Relaxed structures: Fm-3m KF(100) on Fm-3m LiBr(100)

5 cells of KF(100) on 5 of LiBr(100), with [03-1] along [01-3]; the film is strained by +3.1% and +3.1% in the plane and −0.9% along its normal. The learned potential PET-MAD placed the film on the substrate, for up to three pairs of terminations. DFT then relaxed up to 6 Å on each side of the interface, with the rest of the substrate held and the rest of the film rigid, and the same atoms of each slab alone.

The interface (35 Br, 35 F, 35 K and 35 Li atoms), relaxed in r2SCAN+rVV10:
140
Lattice="3.8478 7.6956 0 -7.6956 3.8478 0 0 0 50.4" pbc="T T F"
Br -1.922 1.92 7.545
Br -5.77 5.768 7.545
Br -1.922 5.768 7.545
Br 1.925 5.768 7.545
Br -1.922 9.615 7.545
Li -7.694 3.849 7.78
Li -3.846 3.849 7.78
Li 0.002 3.849 7.78
Li -3.846 7.697 7.78
Li 0.002 7.697 7.78
Li -1.912 1.931 10.259
Br -3.846 3.845 10.342
Br 0.002 3.845 10.342
Li -5.76 5.779 10.259
Li -1.912 5.779 10.259
Li 1.936 5.779 10.259
Br -3.846 7.692 10.342
Br 0.002 7.692 10.342
Li -1.912 9.627 10.259
Br -3.846 11.54 10.342
Li 0 0 13.025
Br -1.924 1.924 13.025
Li -3.848 3.848 13.025
Li 0 3.848 13.025
Br -5.772 5.772 13.025
Br -1.924 5.772 13.025
Br 1.924 5.772 13.025
Li -3.848 7.696 13.025
Li 0 7.696 13.025
Br -1.924 9.62 13.025
Br 0 0 15.746
Li -1.924 1.924 15.746
Br -3.848 3.848 15.746
Br 0 3.848 15.746
Li -5.772 5.772 15.746
Li -1.924 5.772 15.746
Li 1.924 5.772 15.746
Br -3.848 7.696 15.746
Br 0 7.696 15.746
Li -1.924 9.62 15.746
Li 0 0 18.467
Br -1.924 1.924 18.467
Li -3.848 3.848 18.467
Li 0 3.848 18.467
Br -5.772 5.772 18.467
Br -1.924 5.772 18.467
Br 1.924 5.772 18.467
Li -3.848 7.696 18.467
Li 0 7.696 18.467
Br -1.924 9.62 18.467
Br -0.006 3.841 21.147
Br -3.837 3.855 21.161
Li -5.764 5.774 21.175
Li 1.867 5.829 21.244
Br -3.852 7.703 21.159
Br 0.002 7.694 21.163
Br -3.839 11.537 21.15
Li -1.984 1.864 21.254
Li -1.868 5.837 21.266
Li -1.859 9.564 21.279
Li -7.646 3.84 23.664
Li -0.03 3.804 23.657
Li -3.817 3.877 23.692
Li -3.868 7.742 23.689
Br -5.768 5.776 23.917
Br -1.905 1.926 23.996
Br -1.921 5.763 24.006
Br 1.934 5.753 23.994
Br -1.933 9.631 24.006
Li 0.081 7.598 24.818
F 0.105 7.571 26.597
K -3.313 2.601 27.132
K -0.252 4.764 27.105
K 2.913 7.133 27.116
K -2.62 7.923 27.12
K -5.627 5.604 27.216
F -5.242 8.297 27.245
F -0.617 2.133 27.26
F -2.942 5.216 27.268
F -2.161 10.622 27.284
F -3.319 2.479 29.749
F -0.229 4.88 29.73
F 2.792 7.147 29.737
K 0.146 7.529 29.742
F -2.503 7.905 29.741
K -0.617 2.148 29.798
K -2.932 5.212 29.801
F -5.624 5.608 29.81
K -5.231 8.294 29.792
K -2.169 10.612 29.807
F -0.617 2.137 32.393
K -3.311 2.522 32.393
K -0.233 4.83 32.393
F -2.926 5.215 32.393
K -5.619 5.6 32.393
K 2.846 7.139 32.393
F 0.152 7.524 32.393
K -2.541 7.908 32.393
F -5.235 8.293 32.393
F -2.156 10.602 32.393
K -0.617 2.137 35.007
F -3.311 2.522 35.007
F -0.233 4.83 35.007
K -2.926 5.215 35.007
F -5.619 5.6 35.007
F 2.846 7.139 35.007
K 0.152 7.524 35.007
F -2.541 7.908 35.007
K -5.235 8.293 35.007
K -2.156 10.602 35.007
F -0.617 2.137 37.621
K -3.311 2.522 37.621
K -0.233 4.83 37.621
F -2.926 5.215 37.621
K -5.619 5.6 37.621
K 2.846 7.139 37.621
F 0.152 7.524 37.621
K -2.541 7.908 37.621
F -5.235 8.293 37.621
F -2.156 10.602 37.621
K -0.608 2.145 40.239
K -2.916 5.223 40.239
K 0.162 7.532 40.239
K -5.225 8.301 40.239
K -2.147 10.61 40.239
F -3.314 2.523 40.251
F -0.236 4.832 40.251
F -5.623 5.601 40.251
F 2.842 7.14 40.251
F -2.545 7.91 40.251
F -0.62 2.134 42.836
F -2.928 5.212 42.836
F 0.15 7.521 42.836
F -5.237 8.291 42.836
F -2.159 10.599 42.836
K -3.311 2.522 42.855
K -0.233 4.83 42.855
K -5.62 5.6 42.855
K 2.845 7.139 42.855
K -2.542 7.908 42.855

The strained slab of Fm-3m KF(100) alone (35 F and 35 K atoms), relaxed in r2SCAN+rVV10:
70
Lattice="3.8478 7.6956 0 -7.6956 3.8478 0 0 0 28.8" pbc="T T F"
F -0.612 2.131 6.57
K -3.305 2.516 6.552
K -0.226 4.825 6.552
F -2.921 5.209 6.57
K -5.613 5.594 6.552
K 2.852 7.134 6.552
F 0.158 7.518 6.57
K -2.535 7.903 6.552
F -5.229 8.287 6.57
F -2.151 10.596 6.57
K -0.611 2.131 9.172
F -3.306 2.516 9.162
F -0.228 4.825 9.162
K -2.92 5.21 9.172
F -5.614 5.595 9.162
F 2.851 7.134 9.162
K 0.159 7.518 9.172
F -2.536 7.903 9.162
K -5.228 8.288 9.172
K -2.15 10.597 9.172
F -0.611 2.131 11.786
K -3.304 2.516 11.786
K -0.226 4.825 11.786
F -2.919 5.209 11.786
K -5.613 5.594 11.786
K 2.852 7.133 11.786
F 0.159 7.518 11.786
K -2.535 7.903 11.786
F -5.228 8.288 11.786
F -2.15 10.596 11.786
K -0.611 2.131 14.399
F -3.304 2.516 14.399
F -0.226 4.825 14.399
K -2.919 5.209 14.399
F -5.613 5.594 14.399
F 2.852 7.133 14.399
K 0.159 7.518 14.399
F -2.535 7.903 14.399
K -5.228 8.288 14.399
K -2.15 10.596 14.399
F -0.611 2.131 17.013
K -3.304 2.516 17.013
K -0.226 4.825 17.013
F -2.919 5.209 17.013
K -5.613 5.594 17.013
K 2.852 7.133 17.013
F 0.159 7.518 17.013
K -2.535 7.903 17.013
F -5.228 8.288 17.013
F -2.15 10.596 17.013
K -0.601 2.139 19.632
F -3.308 2.517 19.644
F -0.229 4.826 19.644
K -2.91 5.217 19.632
F -5.616 5.595 19.644
F 2.849 7.135 19.644
K 0.169 7.526 19.632
F -2.538 7.904 19.644
K -5.218 8.296 19.632
K -2.14 10.604 19.632
F -0.613 2.129 22.229
K -3.305 2.516 22.248
K -0.226 4.825 22.248
F -2.922 5.207 22.229
K -5.613 5.594 22.248
K 2.852 7.133 22.248
F 0.156 7.516 22.229
K -2.535 7.903 22.248
F -5.23 8.285 22.229
F -2.152 10.594 22.229
